Relaxed surfaces of GaAl3N4 (Cm)

Miller indices refer to the conventional cell with roughly a = 11.5 Å, b = 3.2 Å, c = 5.5 Å, beta = 118.2°. A slab's termination, or an adsorbate's site, needn't be the most stable one. Unless it was free, the lattice is the bulk crystal's, which may come from another functional.

A (10-1) slab (12 Al, 4 Ga and 16 N atoms), relaxed in r2SCAN with the first 16 atoms held:
32
Lattice="3.1254 0 0 0 10.0767 0 0 0 22.9959" pbc="T T F"
N 1.563 0.645 9.675
Al 1.563 2.538 9.714
N 1.563 5.652 9.744
Al 1.563 7.552 9.706
N 0 3.136 10.615
Al 0 5.044 10.612
N 0 8.122 10.607
Ga 0 10.074 10.608
N 0 0.614 12.449
Al 0 2.514 12.412
N 0 5.683 12.38
Al 0 7.576 12.419
Al 1.563 0.006 13.317
N 1.563 3.084 13.313
Ga 1.563 5.036 13.313
N 1.563 8.174 13.321
N 0 5.737 6.977
N 0 0.611 7.061
Al 0 2.362 7.248
Al 0 7.481 7.245
Al 1.563 0.04 7.826
Ga 1.563 5.09 7.792
N 1.563 3.121 7.858
N 1.563 8.208 7.891
N 1.563 0.677 15.132
Al 1.563 2.576 15.202
N 1.563 5.704 15.202
Al 1.563 7.595 15.196
Al 0 4.934 15.79
Ga 0 9.943 15.811
N 0 3.184 15.933
N 0 8.146 15.979

A (010) slab (21 Al, 7 Ga and 28 N atoms), relaxed in r2SCAN:
56
Lattice="5.4105 0 0 0.0009 10.0767 0 0 0 23.3162" pbc="T T F"
N 1.801 4.364 6.927
N 0.001 1.917 6.996
N 0.026 6.884 7.029
N 1.833 9.415 6.98
Ga 0.158 0.098 7.135
Al 1.653 2.605 7.172
Al 0.186 5.116 7.164
Al 1.636 7.65 7.176
N 2.707 1.889 8.529
Al 4.493 2.507 8.494
N 4.552 4.402 8.525
Ga 2.725 5.025 8.465
N 2.708 6.973 8.533
Al 4.503 7.523 8.493
N 4.473 9.416 8.508
Al 2.716 10.056 8.481
N 5.396 1.947 10.095
Al 1.799 2.495 10.109
N 1.782 4.391 10.082
Al 0.008 5.029 10.106
N 5.408 6.939 10.099
Al 1.797 7.554 10.108
N 1.849 9.458 10.089
Ga 0.003 10.071 10.1
N 2.707 1.895 11.658
Al 4.503 2.515 11.658
N 4.546 4.414 11.658
Ga 2.703 5.03 11.658
N 2.703 6.983 11.658
Al 4.512 7.531 11.658
N 4.476 9.425 11.658
Al 2.706 10.062 11.658
N 5.396 1.947 13.221
Al 1.799 2.495 13.207
N 1.782 4.391 13.235
Al 0.008 5.029 13.21
N 5.408 6.939 13.218
Al 1.797 7.554 13.208
N 1.849 9.458 13.227
Ga 0.003 10.071 13.216
N 2.707 1.889 14.787
Al 4.493 2.507 14.822
N 4.552 4.402 14.791
N 2.708 6.973 14.783
Al 4.503 7.523 14.823
N 4.473 9.416 14.808
Al 2.716 10.056 14.835
Ga 2.725 5.025 14.851
Al 1.653 2.605 16.144
Al 1.636 7.65 16.14
Ga 0.158 0.098 16.181
Al 0.186 5.116 16.152
N 0.001 1.917 16.32
N 0.026 6.884 16.288
N 1.833 9.415 16.336
N 1.801 4.364 16.389

A (11-1) slab (12 Al, 4 Ga and 16 N atoms), relaxed in r2SCAN with the first 16 atoms held:
32
Lattice="5.9282 0 0 -2.6357 5.3105 0 0 0 22.9802" pbc="T T F"
N 2.485 0.299 9.676
Ga 0.825 1.327 9.677
N 4.083 2.976 9.68
Al 2.463 3.984 9.679
N 5.39 0.297 10.598
Al 3.792 1.326 10.579
N 1.113 3.019 10.563
Al -0.514 3.989 10.582
Al 5.922 0.002 12.385
N 3.308 1.628 12.383
Ga 1.649 2.656 12.383
N -1.021 4.304 12.387
Al 2.946 0.007 13.289
N 0.286 1.626 13.304
Al -1.312 2.655 13.285
N 1.937 4.348 13.27
N -0.988 4.289 7.024
N 3.212 1.676 7.051
Al 1.728 2.602 7.205
Ga -2.515 5.235 7.176
Al 2.94 0.031 7.796
N 0.247 1.702 7.797
Al 4.551 2.669 7.797
N 1.901 4.311 7.857
N 2.416 0.34 15.125
N 4.093 2.977 15.119
Al 0.784 1.348 15.178
Ga 2.431 4.012 15.194
Al 3.886 1.265 15.751
Al -0.394 3.923 15.752
N 5.389 0.376 15.986
N 1.073 2.972 15.969

A (31-3) slab (21 Al, 7 Ga and 28 N atoms), relaxed in r2SCAN with the first 24 atoms held:
56
Lattice="7.3945 0 0 0.5289 7.3759 0 0 0 23.372" pbc="T T F"
N 3.276 0.45 10.127
Al 5.004 1.242 10.127
Al 1.977 1.848 10.125
N 7.276 4.103 10.12
Al 1.59 4.915 10.121
Ga 5.946 5.532 10.121
N 6.836 7.245 10.094
N 2.871 3.511 10.154
Ga 0.004 0 11.683
N 0.894 1.714 11.656
N 5.257 2.294 11.69
Al 6.985 3.087 11.689
Al 3.958 3.693 11.687
N 4.852 5.356 11.716
N 1.863 5.947 11.683
Al 3.572 6.759 11.683
N 3.315 0.416 13.245
Al 5.024 1.228 13.245
Ga 1.985 1.844 13.245
N 2.876 3.558 13.218
Al 5.94 5.537 13.249
N 7.239 4.139 13.252
Al 1.572 4.931 13.252
N 6.834 7.2 13.278
N 2.838 3.605 6.939
N 3.296 0.459 7.021
N 6.832 7.219 7.029
N 7.211 4.179 7.058
Al 4.989 1.031 7.199
Ga 2.168 1.896 7.155
Al 1.502 4.766 7.2
Al 6.125 5.581 7.195
Al 7.393 0.021 8.515
N 5.285 2.273 8.546
Al 6.989 3.072 8.52
Ga 3.953 3.702 8.497
N 4.834 5.41 8.509
Al 3.533 6.783 8.524
N 0.884 1.678 8.573
N 1.821 5.997 8.561
N 5.291 2.274 14.815
Al 6.986 3.079 14.849
N 4.85 5.411 14.804
N 1.82 5.999 14.822
Al 7.388 0.023 14.864
N 0.873 1.681 14.857
Ga 3.962 3.706 14.864
Al 3.542 6.779 14.852
Al 4.961 1.051 16.172
Al 2.157 1.895 16.18
Al 1.536 4.75 16.174
Ga 6.141 5.583 16.209
N 3.262 0.506 16.315
N 2.828 3.546 16.392
N 7.251 4.137 16.352
N 6.846 7.281 16.379
